Relaxed structures: Pnma NiSi(111) on I-42d ZnSnSb2(110)

3 cells of NiSi(111) on 2 of ZnSnSb2(110), with [10-1] along [1-11]; the film is strained by +2.4% and −3.8% in the plane and +0.6% along its normal. The learned potential PET-MAD placed the film on the substrate, for up to three pairs of terminations. DFT then relaxed up to 6 Å on each side of the interface, with the rest of the substrate held and the rest of the film rigid, and the same atoms of each slab alone.

The interface (60 Ni, 40 Sb, 60 Si, 20 Sn and 20 Zn atoms), relaxed in r2SCAN+rVV10:
200
Lattice="7.7172 0 0 2.5271 14.5356 0 0 0 48" pbc="T T F"
Sb 6.256 6.548 7.441
Sb 3.661 13.816 7.441
Sb 3.665 2.76 7.482
Sb 8.787 10.028 7.482
Zn 3.426 0.208 8.243
Sn 6.096 3.931 8.236
Zn 8.548 7.476 8.243
Sn 3.501 11.199 8.236
Sb 2.646 6.464 9.828
Zn 5.207 7.201 9.789
Sb 7.768 13.732 9.828
Zn 2.612 14.468 9.789
Sn 2.552 3.642 9.925
Sn 7.674 10.909 9.925
Sb 7.66 2.574 10.088
Sb 5.064 9.842 10.088
Sb 6.335 6.269 12.019
Sb 3.74 13.537 12.019
Sn 3.859 0 12.156
Zn 6.42 3.634 12.156
Sn 1.264 7.268 12.156
Zn 3.825 10.902 12.156
Sb 3.919 2.823 12.275
Sb 9.041 10.09 12.275
Sb 7.777 2.823 14.26
Sb 5.182 10.09 14.26
Sn 0 0 14.379
Zn 2.561 3.634 14.379
Sn 5.122 7.268 14.379
Zn 7.683 10.902 14.379
Sb 2.484 6.262 14.498
Sb 7.606 13.53 14.498
Sb 3.782 2.628 16.483
Sb 8.904 9.896 16.483
Zn 3.859 0 16.602
Sn 6.42 3.634 16.602
Zn 1.264 7.268 16.602
Sn 3.825 10.902 16.602
Sb 6.48 6.457 16.721
Sb 3.885 13.724 16.721
Sb 2.621 6.457 18.706
Sb 7.743 13.724 18.706
Zn 0 0 18.825
Sn 2.561 3.634 18.825
Zn 5.122 7.268 18.825
Sn 7.683 10.902 18.825
Sb 7.64 2.628 18.944
Sb 5.045 9.896 18.944
Sb 6.343 6.262 20.929
Sb 3.748 13.53 20.929
Sn 3.859 0 21.048
Zn 6.42 3.634 21.048
Sn 1.264 7.268 21.048
Zn 3.825 10.902 21.048
Sb 3.919 2.823 21.167
Sb 9.041 10.09 21.167
Sb 7.859 2.718 23.047
Sb 5.239 10.097 23.085
Zn 7.653 11.043 23.172
Sb 2.532 6.186 23.309
Sn 5.132 7.285 23.264
Sn 10.212 14.446 23.347
Zn 2.625 3.542 23.353
Sb 7.493 13.619 23.444
Zn 8.906 7.425 25.114
Sb 8.992 10.03 25.194
Sn 6.482 3.586 25.306
Sn 3.959 10.908 25.447
Sb 3.847 2.607 25.525
Sb 6.539 6.399 25.545
Zn 6.174 14.5 25.576
Sb 3.662 13.722 25.86
Sb 2.53 7.199 27.327
Sb 7.973 3.186 27.67
Zn 5.237 7.086 27.691
Sb 5.38 9.753 27.705
Sb 7.245 13.274 27.663
Sn 9.181 10.501 28.007
Sn 3.189 3.803 28.09
Zn 9.939 13.455 28.203
Ni 6.93 11.127 29.145
Ni 7.717 1.293 29.236
Ni 3.535 6.075 29.214
Ni 6.259 3.457 29.471
Ni 1.965 8.338 29.463
Ni 5.447 13.184 29.498
Si 3.642 9.779 29.759
Si 4.51 0.133 29.948
Si 7.828 4.957 29.981
Ni 3.103 11.981 30.247
Ni 3.988 2.353 30.321
Si 5.261 6.944 30.304
Si 7.925 9.389 30.285
Si 3.653 14.198 30.253
Si 1.754 2.064 30.358
Si 4.601 4.547 30.447
Ni 7.451 7.18 30.391
Si 8.597 11.835 30.485
Ni 2.293 4.3 30.647
Ni 5.743 9.179 30.597
Ni 9.15 14.028 30.688
Si 6.198 1.73 30.808
Si 1.919 6.527 30.752
Si 5.326 11.414 30.786
Ni 3.581 8.074 31.45
Ni 2.835 0.436 31.641
Ni 7.862 3.228 31.571
Ni 1.943 10.115 31.648
Ni 6.978 12.955 31.594
Ni 6.281 5.325 31.779
Si 4.335 2.001 32.54
Si 3.454 11.703 32.491
Si 7.828 6.875 32.569
Ni 4.024 4.231 32.711
Ni 7.441 9.078 32.71
Ni 3.153 13.932 32.704
Si 5.174 8.937 32.829
Si 1.225 1.596 32.887
Si 1.772 4.066 32.898
Si 4.604 6.479 32.868
Si 8.043 11.268 32.91
Si 8.618 13.761 32.916
Ni 2.36 6.283 33.043
Ni 6.652 1.442 33.053
Ni 5.761 11.153 33.059
Si 1.989 8.503 33.222
Si 5.357 13.363 33.24
Si 6.264 3.646 33.261
Ni 4.407 0.352 34.02
Ni 7.82 5.2 34.024
Ni 3.52 10.057 33.999
Ni 2.829 2.502 34.292
Ni 6.226 7.34 34.26
Ni 9.662 12.185 34.282
Si 4.383 4.068 34.986
Si 7.798 8.913 34.986
Si 3.496 13.758 34.986
Ni 0.596 1.43 35.209
Ni 4.01 6.276 35.209
Ni 7.425 11.121 35.209
Si 6.034 1.268 35.336
Si 1.732 6.113 35.336
Si 5.147 10.958 35.336
Si 1.191 3.642 35.417
Si 4.606 8.488 35.417
Si 8.021 13.333 35.417
Ni 6.631 3.482 35.544
Ni 2.329 8.327 35.544
Ni 5.744 13.173 35.544
Si 2.842 0.845 35.766
Si 6.257 5.69 35.766
Si 1.955 10.536 35.766
Ni 4.408 2.416 36.505
Ni 7.823 7.261 36.505
Ni 3.52 12.106 36.505
Ni 2.815 4.537 36.707
Ni 6.23 9.383 36.707
Ni 9.645 14.228 36.707
Si 0.96 1.234 37.5
Si 4.375 6.08 37.5
Si 7.79 10.925 37.5
Ni 8.296 3.45 37.664
Ni 3.994 8.295 37.664
Ni 7.408 13.14 37.664
Si 5.463 0.819 37.872
Si 6.064 3.26 37.867
Si 1.161 5.665 37.872
Si 1.762 8.105 37.867
Si 4.575 10.51 37.872
Si 5.177 12.95 37.867
Ni 3.2 0.649 38.044
Ni 6.615 5.495 38.044
Ni 2.313 10.34 38.044
Si 2.787 2.871 38.196
Si 6.201 7.716 38.196
Si 9.616 12.561 38.196
Ni 4.392 4.386 38.937
Ni 7.807 9.231 38.937
Ni 3.504 14.076 38.937
Ni 7.112 1.656 39.236
Ni 2.81 6.502 39.236
Ni 6.225 11.347 39.236
Si 0.93 3.112 40.032
Si 4.345 7.957 40.032
Si 7.76 12.802 40.032
Ni 4.982 0.569 40.128
Ni 8.397 5.414 40.128
Ni 4.094 10.259 40.128
Ni 3.212 2.452 40.346
Ni 6.626 7.297 40.346
Ni 2.324 12.142 40.346
Si 2.79 0.228 40.406
Si 5.46 2.825 40.403
Si 6.205 5.074 40.406
Si 8.875 7.67 40.403
Si 1.903 9.919 40.406
Si 4.573 12.515 40.403
Si 2.759 4.649 40.583
Si 6.174 9.494 40.583
Si 9.589 14.339 40.583

The strained slab of Pnma NiSi(111) alone (60 Ni and 60 Si atoms), relaxed in r2SCAN+rVV10:
120
Lattice="7.7172 0 0 2.5271 14.5356 0 0 0 25.6" pbc="T T F"
Ni 7.757 1.428 7.181
Ni 3.456 6.271 7.183
Ni 6.87 11.118 7.182
Ni 6.308 3.531 7.511
Ni 2.003 8.375 7.514
Ni 5.418 13.221 7.514
Si 4.519 0.128 7.821
Si 7.935 4.976 7.821
Si 3.632 9.819 7.819
Si 4.491 4.573 8.11
Si 7.905 9.419 8.109
Si 3.603 14.264 8.112
Si 1.824 2.134 8.192
Si 5.239 6.979 8.193
Si 8.653 11.826 8.193
Ni 4.05 2.365 8.293
Ni 7.465 7.211 8.294
Ni 3.162 12.055 8.293
Ni 2.307 4.307 8.536
Ni 5.722 9.152 8.537
Ni 9.137 13.999 8.539
Si 6.207 1.692 8.699
Si 1.907 6.536 8.702
Si 5.32 11.381 8.7
Ni 7.87 3.237 9.44
Ni 3.568 8.081 9.439
Ni 6.982 12.925 9.44
Ni 2.823 0.476 9.561
Ni 6.237 5.32 9.559
Ni 1.934 10.166 9.559
Si 4.367 2.01 10.45
Si 7.781 6.855 10.451
Si 3.479 11.7 10.45
Ni 4.047 4.245 10.57
Ni 7.462 9.089 10.569
Ni 3.159 13.934 10.57
Si 1.216 1.618 10.752
Si 1.779 4.088 10.758
Si 4.632 6.463 10.753
Si 5.194 8.933 10.758
Si 8.046 11.308 10.752
Si 8.608 13.777 10.759
Ni 6.669 1.455 10.952
Ni 2.368 6.301 10.955
Ni 5.782 11.146 10.954
Si 6.269 3.676 11.112
Si 1.968 8.522 11.111
Si 5.382 13.367 11.112
Ni 4.411 0.362 11.924
Ni 7.826 5.207 11.924
Ni 3.523 10.053 11.925
Ni 2.827 2.503 12.165
Ni 6.242 7.348 12.166
Ni 9.657 12.193 12.166
Si 4.389 4.067 12.871
Si 7.804 8.912 12.871
Si 3.501 13.757 12.871
Ni 0.601 1.429 13.094
Ni 4.016 6.274 13.094
Ni 7.431 11.12 13.094
Si 6.04 1.267 13.221
Si 1.738 6.112 13.221
Si 5.152 10.957 13.221
Si 1.197 3.641 13.302
Si 4.611 8.486 13.302
Si 8.026 13.332 13.302
Ni 6.637 3.481 13.43
Ni 2.335 8.326 13.43
Ni 5.749 13.171 13.43
Si 2.848 0.844 13.651
Si 6.263 5.689 13.651
Si 1.96 10.534 13.651
Ni 4.413 2.414 14.39
Ni 7.828 7.26 14.39
Ni 3.526 12.105 14.39
Ni 2.821 4.536 14.592
Ni 6.235 9.381 14.592
Ni 9.65 14.227 14.592
Si 0.966 1.233 15.385
Si 4.38 6.079 15.385
Si 7.795 10.924 15.385
Ni 8.302 3.449 15.55
Ni 3.999 8.294 15.55
Ni 7.414 13.139 15.55
Si 5.469 0.818 15.757
Si 6.07 3.259 15.753
Si 1.166 5.663 15.757
Si 1.767 8.104 15.753
Si 4.581 10.509 15.757
Si 5.182 12.949 15.753
Ni 3.206 0.648 15.93
Ni 6.621 5.494 15.93
Ni 2.318 10.339 15.93
Si 2.792 2.869 16.081
Si 6.207 7.715 16.081
Si 9.622 12.56 16.081
Ni 4.398 4.384 16.823
Ni 7.812 9.23 16.823
Ni 3.51 14.075 16.823
Ni 7.118 1.655 17.121
Ni 2.816 6.5 17.121
Ni 6.23 11.346 17.121
Si 0.936 3.111 17.917
Si 4.351 7.956 17.917
Si 7.766 12.801 17.917
Ni 4.988 0.568 18.013
Ni 8.402 5.413 18.013
Ni 4.1 10.258 18.013
Ni 3.217 2.451 18.231
Ni 6.632 7.296 18.231
Ni 2.33 12.141 18.231
Si 2.796 0.227 18.291
Si 5.466 2.824 18.288
Si 6.211 5.072 18.291
Si 8.881 7.669 18.288
Si 1.908 9.918 18.291
Si 4.579 12.514 18.288
Si 2.765 4.647 18.468
Si 6.179 9.493 18.468
Si 9.594 14.338 18.468

The interface (60 Ni, 40 Sb, 60 Si, 20 Sn and 20 Zn atoms), relaxed in r2SCAN+rVV10:
200
Lattice="7.7172 0 0 2.5271 14.5356 0 0 0 48" pbc="T T F"
Sb 3.665 2.76 7.392
Sb 6.256 6.548 7.351
Sb 8.787 10.028 7.392
Sb 3.661 13.816 7.351
Sn 6.096 3.931 8.146
Sn 3.501 11.199 8.146
Zn 3.426 0.208 8.153
Zn 8.548 7.476 8.153
Sb 2.646 6.464 9.738
Zn 5.207 7.201 9.699
Sb 7.768 13.732 9.738
Zn 2.612 14.468 9.699
Sn 2.552 3.642 9.835
Sn 7.674 10.909 9.835
Sb 7.66 2.574 9.998
Sb 5.064 9.842 9.998
Sb 6.335 6.269 11.929
Sb 3.74 13.537 11.929
Sn 3.859 0 12.066
Zn 6.42 3.634 12.066
Sn 1.264 7.268 12.066
Zn 3.825 10.902 12.066
Sb 3.919 2.823 12.185
Sb 9.041 10.09 12.185
Sb 7.777 2.823 14.17
Sb 5.182 10.09 14.17
Sn 0 0 14.289
Zn 2.561 3.634 14.289
Sn 5.122 7.268 14.289
Zn 7.683 10.902 14.289
Sb 2.484 6.262 14.408
Sb 7.606 13.53 14.408
Sb 3.782 2.628 16.393
Sb 8.904 9.896 16.393
Zn 3.859 0 16.512
Sn 6.42 3.634 16.512
Zn 1.264 7.268 16.512
Sn 3.825 10.902 16.512
Sb 6.48 6.457 16.631
Sb 3.885 13.724 16.631
Sb 2.621 6.457 18.616
Sb 7.743 13.724 18.616
Zn 0 0 18.735
Sn 2.561 3.634 18.735
Zn 5.122 7.268 18.735
Sn 7.683 10.902 18.735
Sb 7.64 2.628 18.853
Sb 5.045 9.896 18.853
Sb 6.343 6.262 20.838
Sb 3.748 13.53 20.838
Sn 3.859 0 20.957
Zn 6.42 3.634 20.957
Sn 1.264 7.268 20.957
Zn 3.825 10.902 20.957
Sb 3.919 2.823 21.076
Sb 9.041 10.09 21.076
Sb 7.8 2.74 22.999
Sb 5.185 10.09 23.034
Zn 2.542 3.614 23.155
Sn 5.137 7.249 23.225
Zn 7.673 10.889 23.183
Sn 10.165 14.482 23.175
Sb 2.492 6.228 23.28
Sb 7.504 13.518 23.297
Zn 3.615 0.24 25.158
Sb 9.036 9.882 25.198
Zn 8.925 7.298 25.277
Sb 3.724 2.819 25.441
Sn 6.488 3.421 25.362
Sn 3.891 10.979 25.384
Sb 6.523 6.236 25.512
Sb 3.705 13.828 25.626
Sb 5.323 9.322 27.138
Sb 7.255 13.462 27.188
Sb 0.693 2.855 27.467
Zn 7.367 0.153 27.64
Zn 5.001 6.438 27.609
Sb 2.362 6.54 27.559
Sn 7.806 10.728 27.569
Sn 4.203 2.277 28.285
Ni 1.191 4.94 29.135
Ni 5.534 0.138 29.219
Ni 4.61 9.695 29.421
Si 2.864 8.375 29.493
Si 7.231 3.531 29.701
Si 6.346 13.174 29.669
Ni 7.76 1.291 29.929
Ni 3.461 6.139 29.925
Si 2.282 1.483 30.01
Si 5.729 6.335 29.966
Si 9.102 11.242 29.997
Si 9.831 13.499 29.988
Si 2.914 3.946 30.108
Si 6.403 8.616 30.076
Ni 6.819 10.906 30.103
Ni 5.122 4.088 30.307
Ni 8.556 9.029 30.321
Si 8.796 6.798 30.375
Si 4.532 11.639 30.392
Ni 4.264 13.846 30.379
Si 5.582 1.859 30.581
Ni 7.315 5.227 31.209
Ni 2.97 10.091 31.211
Ni 3.902 0.366 31.262
Ni 1.204 3.146 31.35
Ni 4.57 7.958 31.369
Ni 8.007 12.839 31.367
Si 3.042 6.407 32.135
Si 7.442 1.551 32.197
Si 6.454 11.273 32.247
Ni 3.438 4.184 32.433
Ni 6.849 9.057 32.414
Ni 2.543 13.856 32.416
Si 6.237 6.844 32.53
Si 2.834 1.986 32.552
Si 5.694 4.363 32.568
Si 9.11 9.206 32.571
Si 9.631 11.664 32.56
Si 4.798 14.051 32.598
Ni 8.507 6.989 32.73
Ni 4.192 11.838 32.73
Ni 5.104 2.136 32.79
Si 1.192 4.778 32.927
Si 4.574 9.612 32.901
Si 8.041 14.453 32.933
Ni 7.354 3.217 33.7
Ni 3.039 8.045 33.697
Ni 6.46 12.925 33.714
Ni 4.631 5.946 33.925
Ni 1.218 1.095 33.951
Ni 8.04 10.783 33.963
Si 3.067 4.362 34.674
Si 6.481 9.207 34.674
Si 9.896 14.052 34.674
Ni 3.44 2.154 34.898
Ni 6.854 7 34.898
Ni 2.552 11.845 34.898
Si 5.718 2.317 35.024
Si 1.415 7.162 35.024
Si 4.83 12.007 35.024
Si 6.259 4.787 35.105
Si 1.956 9.633 35.105
Si 5.371 14.478 35.105
Ni 5.121 0.102 35.233
Ni 8.536 4.948 35.233
Ni 4.233 9.793 35.233
Si 1.193 2.74 35.454
Si 4.608 7.585 35.454
Si 8.022 12.43 35.454
Ni 7.35 1.172 36.173
Ni 3.048 6.017 36.173
Ni 6.462 10.862 36.173
Ni 4.639 3.886 36.407
Ni 8.054 8.732 36.407
Ni 3.751 13.577 36.407
Si 3.062 2.361 37.182
Si 6.477 7.206 37.182
Si 2.175 12.051 37.182
Ni 3.455 0.137 37.381
Ni 6.87 4.982 37.381
Ni 2.567 9.827 37.381
Si 5.701 0.32 37.546
Si 6.31 2.762 37.523
Si 1.399 5.165 37.546
Si 2.008 7.607 37.523
Si 4.814 10.01 37.546
Si 5.423 12.452 37.523
Ni 0.842 2.942 37.739
Ni 4.256 7.787 37.739
Ni 7.671 12.632 37.739
Si 1.234 0.712 37.882
Si 4.648 5.557 37.882
Si 8.063 10.402 37.882
Ni 3.067 4.064 38.642
Ni 6.482 8.909 38.642
Ni 9.897 13.754 38.642
Ni 4.664 1.969 38.846
Ni 8.079 6.814 38.846
Ni 3.776 11.659 38.846
Si 3.124 0.432 39.714
Si 6.539 5.277 39.714
Si 2.237 10.123 39.714
Ni 6.776 3.042 39.776
Ni 2.474 7.887 39.776
Ni 5.888 12.732 39.776
Si 6.317 0.822 40.038
Ni 0.852 1.185 40.014
Si 2.014 5.667 40.038
Ni 4.267 6.03 40.014
Si 5.429 10.512 40.038
Ni 7.682 10.875 40.014
Si 1.182 3.479 40.195
Si 4.597 8.324 40.195
Si 8.012 13.169 40.195
Si 4.696 3.791 40.369
Si 8.111 8.636 40.369
Si 3.809 13.482 40.369
Ni 3.016 2.395 40.67
Ni 6.431 7.24 40.67
Ni 2.128 12.086 40.67

The strained slab of Pnma NiSi(111) alone (60 Ni and 60 Si atoms), relaxed in r2SCAN+rVV10:
120
Lattice="7.7172 0 0 2.5271 14.5356 0 0 0 25.6" pbc="T T F"
Ni 1.214 4.763 7.143
Ni 4.629 9.609 7.143
Ni 8.044 14.454 7.143
Si 7.255 3.366 7.43
Si 2.953 8.211 7.43
Si 6.368 13.056 7.43
Si 3.065 3.707 7.641
Si 6.48 8.552 7.641
Si 9.895 13.397 7.642
Ni 7.696 1.14 7.84
Si 2.227 1.503 7.781
Ni 3.394 5.985 7.84
Si 5.641 6.348 7.781
Ni 6.809 10.83 7.84
Si 9.056 11.193 7.781
Si 5.427 1.882 8.123
Ni 5.191 4.127 8.059
Si 8.841 6.728 8.123
Ni 8.606 8.972 8.059
Si 4.539 11.573 8.123
Ni 4.303 13.817 8.059
Ni 3.879 0.348 8.978
Ni 7.294 5.193 8.978
Ni 2.991 10.039 8.978
Ni 1.161 3.08 9.186
Ni 4.576 7.925 9.186
Ni 7.991 12.77 9.186
Si 7.321 1.562 9.967
Si 3.019 6.407 9.967
Si 6.433 11.252 9.967
Ni 3.401 4.177 10.117
Ni 6.816 9.022 10.117
Ni 2.514 13.867 10.117
Si 2.817 1.959 10.305
Si 5.662 4.341 10.307
Si 6.231 6.804 10.305
Si 9.076 9.186 10.307
Si 9.646 11.65 10.305
Si 4.774 14.031 10.307
Ni 5.071 2.124 10.48
Ni 8.486 6.969 10.48
Ni 4.184 11.814 10.48
Si 1.172 4.754 10.668
Si 4.586 9.599 10.668
Si 8.001 14.444 10.668
Ni 7.321 3.213 11.465
Ni 3.019 8.059 11.465
Ni 6.433 12.904 11.465
Ni 1.187 1.089 11.69
Ni 4.602 5.934 11.69
Ni 8.016 10.779 11.69
Si 3.043 4.364 12.409
Si 6.458 9.209 12.409
Si 9.873 14.054 12.409
Ni 3.416 2.156 12.632
Ni 6.831 7.001 12.632
Ni 2.529 11.846 12.632
Si 5.695 2.318 12.759
Si 6.236 4.789 12.84
Si 1.392 7.163 12.759
Si 1.933 9.634 12.84
Si 4.807 12.008 12.759
Si 5.348 14.479 12.84
Ni 5.098 0.104 12.967
Ni 8.512 4.949 12.967
Ni 4.21 9.794 12.967
Si 1.17 2.741 13.189
Si 4.584 7.586 13.189
Si 7.999 12.431 13.189
Ni 7.327 1.173 13.908
Ni 3.024 6.019 13.908
Ni 6.439 10.864 13.908
Ni 4.616 3.888 14.142
Ni 8.03 8.733 14.142
Ni 3.728 13.578 14.142
Si 3.039 2.362 14.916
Si 6.454 7.207 14.916
Si 2.151 12.052 14.916
Ni 3.432 0.138 15.116
Ni 6.846 4.984 15.116
Ni 2.544 9.829 15.116
Si 5.678 0.321 15.281
Si 6.287 2.763 15.258
Si 1.376 5.166 15.281
Si 1.985 7.609 15.258
Si 4.79 10.011 15.281
Si 5.399 12.454 15.258
Ni 0.819 2.943 15.473
Ni 4.233 7.789 15.473
Ni 7.648 12.634 15.473
Si 1.21 0.713 15.616
Si 4.625 5.559 15.616
Si 8.04 10.404 15.616
Ni 3.044 4.066 16.377
Ni 6.459 8.911 16.377
Ni 9.873 13.756 16.377
Ni 4.641 1.97 16.581
Ni 8.055 6.815 16.581
Ni 3.753 11.661 16.581
Si 3.101 0.434 17.449
Si 6.516 5.279 17.449
Si 2.213 10.124 17.449
Ni 6.753 3.043 17.511
Ni 2.45 7.889 17.511
Ni 5.865 12.734 17.511
Ni 0.829 1.186 17.749
Ni 4.244 6.031 17.749
Ni 7.659 10.876 17.749
Si 6.293 0.824 17.773
Si 1.991 5.669 17.773
Si 5.406 10.514 17.773
Si 1.159 3.48 17.93
Si 4.574 8.325 17.93
Si 7.989 13.171 17.93
Si 4.673 3.793 18.104
Si 8.088 8.638 18.104
Si 3.786 13.483 18.104
Ni 2.993 2.397 18.404
Ni 6.407 7.242 18.404
Ni 2.105 12.087 18.404

The interface (60 Ni, 40 Sb, 60 Si, 20 Sn and 20 Zn atoms), relaxed in r2SCAN+rVV10:
200
Lattice="7.7172 0 0 2.5271 14.5356 0 0 0 48" pbc="T T F"
Sb 6.256 6.548 7.143
Sb 3.661 13.816 7.143
Sb 3.665 2.76 7.184
Sb 8.787 10.028 7.184
Zn 3.426 0.208 7.945
Sn 6.096 3.931 7.938
Zn 8.548 7.476 7.945
Sn 3.501 11.199 7.938
Sb 2.646 6.464 9.53
Zn 5.207 7.201 9.491
Sb 7.768 13.732 9.53
Zn 2.612 14.468 9.491
Sn 2.552 3.642 9.627
Sn 7.674 10.909 9.627
Sb 7.66 2.574 9.79
Sb 5.064 9.842 9.79
Sb 6.335 6.269 11.721
Sb 3.74 13.537 11.721
Sn 3.859 0 11.858
Zn 6.42 3.634 11.858
Sn 1.264 7.268 11.858
Zn 3.825 10.902 11.858
Sb 3.919 2.823 11.977
Sb 9.041 10.09 11.977
Sb 7.777 2.823 13.962
Sb 5.182 10.09 13.962
Sn 0 0 14.081
Zn 2.561 3.634 14.081
Sn 5.122 7.268 14.081
Zn 7.683 10.902 14.081
Sb 2.484 6.262 14.2
Sb 7.606 13.53 14.2
Sb 3.782 2.628 16.185
Sb 8.904 9.896 16.185
Zn 3.859 0 16.304
Sn 6.42 3.634 16.304
Zn 1.264 7.268 16.304
Sn 3.825 10.902 16.304
Sb 6.48 6.457 16.423
Sb 3.885 13.724 16.423
Sb 2.621 6.457 18.408
Sb 7.743 13.724 18.408
Zn 0 0 18.526
Sn 2.561 3.634 18.526
Zn 5.122 7.268 18.526
Sn 7.683 10.902 18.526
Sb 7.64 2.628 18.645
Sb 5.045 9.896 18.645
Sb 6.343 6.262 20.63
Sb 3.748 13.53 20.63
Sn 3.859 0 20.749
Zn 6.42 3.634 20.749
Sn 1.264 7.268 20.749
Zn 3.825 10.902 20.749
Sb 3.919 2.823 20.868
Sb 9.041 10.09 20.868
Sb 7.768 2.803 22.822
Sb 5.192 10.112 22.813
Zn 7.639 11.008 22.889
Zn 2.554 3.589 22.973
Sb 2.585 6.214 23.017
Sn 5.192 7.304 22.98
Sn 10.21 14.517 23.005
Sb 7.528 13.611 23.141
Sb 8.961 9.91 24.85
Zn 1.39 7.347 24.99
Sn 6.315 3.691 25.057
Zn 3.69 0.081 25.211
Sb 3.694 2.714 25.155
Sn 3.883 10.876 25.185
Sb 6.676 6.471 25.261
Sb 3.774 13.691 25.407
Sb 2.901 6.865 27.11
Sb 7.746 2.514 27.163
Sn 7.805 10.802 27.23
Sn 2.437 4.056 27.344
Sb 7.477 13.572 27.263
Zn 5.513 6.959 27.526
Sb 5.099 9.768 27.616
Zn 10.112 14.294 27.599
Si 6.277 12.777 29.486
Si 7.011 2.933 29.571
Si 2.631 7.72 29.557
Si 5.426 5.795 29.706
Si 8.928 10.708 29.674
Si 2.84 3.17 29.764
Ni 3.121 5.45 29.85
Ni 6.65 10.437 29.759
Si 9.581 13.017 29.831
Ni 7.541 0.673 29.919
Si 2.067 0.994 29.87
Si 6.139 8.19 29.866
Si 4.331 11.053 29.904
Ni 4.088 13.327 29.989
Si 5.242 1.287 30.175
Ni 4.953 3.585 30.174
Si 8.554 6.178 30.187
Ni 8.305 8.471 30.181
Ni 2.8 9.588 30.902
Ni 7.063 4.718 30.98
Ni 4.37 7.439 31.134
Ni 6.213 14.401 31.051
Ni 0.94 2.584 31.197
Ni 7.802 12.267 31.185
Si 6.189 10.715 31.917
Si 7.091 1.044 32.042
Si 2.771 5.894 31.98
Ni 3.163 3.672 32.146
Ni 6.606 8.506 32.226
Ni 10.028 13.357 32.158
Si 5.988 6.301 32.303
Si 9.446 11.131 32.323
Si 4.55 13.528 32.314
Si 2.577 1.455 32.382
Si 5.442 3.839 32.374
Si 8.894 8.692 32.351
Ni 3.983 11.321 32.446
Ni 4.851 1.627 32.521
Ni 8.248 6.475 32.532
Si 0.917 4.251 32.691
Si 4.332 9.1 32.664
Si 7.769 13.922 32.705
Ni 7.104 2.694 33.523
Ni 2.809 7.529 33.496
Ni 6.191 12.368 33.461
Ni 0.952 0.558 33.747
Ni 4.371 5.426 33.703
Ni 7.795 10.278 33.691
Si 2.807 3.843 34.418
Si 6.215 8.691 34.445
Si 9.634 13.52 34.435
Ni 3.187 1.628 34.669
Ni 6.602 6.473 34.669
Ni 2.3 11.319 34.669
Si 5.466 1.791 34.795
Si 1.163 6.636 34.795
Si 4.578 11.481 34.795
Si 6.007 4.261 34.877
Si 1.704 9.107 34.877
Si 5.119 13.952 34.877
Ni 8.283 4.422 35.004
Ni 3.981 9.267 35.004
Ni 7.396 14.112 35.004
Si 0.941 2.213 35.226
Si 4.355 7.059 35.226
Si 7.77 11.904 35.226
Ni 7.093 0.651 35.933
Ni 2.791 5.496 35.933
Ni 6.206 10.341 35.933
Ni 4.383 3.352 36.174
Ni 7.798 8.197 36.174
Ni 3.495 13.043 36.174
Si 2.814 1.834 36.967
Si 6.229 6.679 36.967
Si 9.643 11.524 36.967
Ni 6.619 4.45 37.152
Ni 2.317 9.295 37.152
Ni 5.731 14.14 37.152
Si 6.056 2.23 37.303
Si 1.164 4.624 37.332
Si 1.754 7.075 37.303
Si 4.579 9.47 37.332
Si 5.169 11.92 37.303
Si 7.993 14.315 37.332
Ni 0.596 2.407 37.508
Ni 4.011 7.252 37.508
Ni 7.426 12.097 37.508
Si 0.932 0.173 37.627
Si 4.346 5.018 37.627
Si 7.761 9.863 37.627
Ni 2.786 3.497 38.507
Ni 6.201 8.342 38.507
Ni 9.616 13.188 38.507
Ni 4.418 1.428 38.615
Ni 7.833 6.273 38.615
Ni 3.53 11.118 38.615
Si 6.169 4.742 39.397
Si 1.866 9.587 39.397
Si 5.281 14.432 39.397
Ni 6.575 2.521 39.526
Ni 2.272 7.366 39.526
Ni 5.687 12.211 39.526
Si 6.083 0.332 39.85
Ni 0.594 0.576 39.788
Si 1.78 5.177 39.85
Ni 4.008 5.421 39.788
Si 5.195 10.023 39.85
Ni 7.423 10.266 39.788
Si 1.038 2.795 39.938
Si 4.453 7.64 39.938
Si 7.868 12.485 39.938
Si 4.463 3.166 40.212
Si 7.878 8.011 40.212
Si 3.575 12.857 40.212
Ni 2.838 1.743 40.576
Ni 6.253 6.588 40.576
Ni 9.668 11.433 40.576
Ni 7.732 4.493 40.908
Ni 3.43 9.338 40.908
Ni 6.845 14.183 40.908
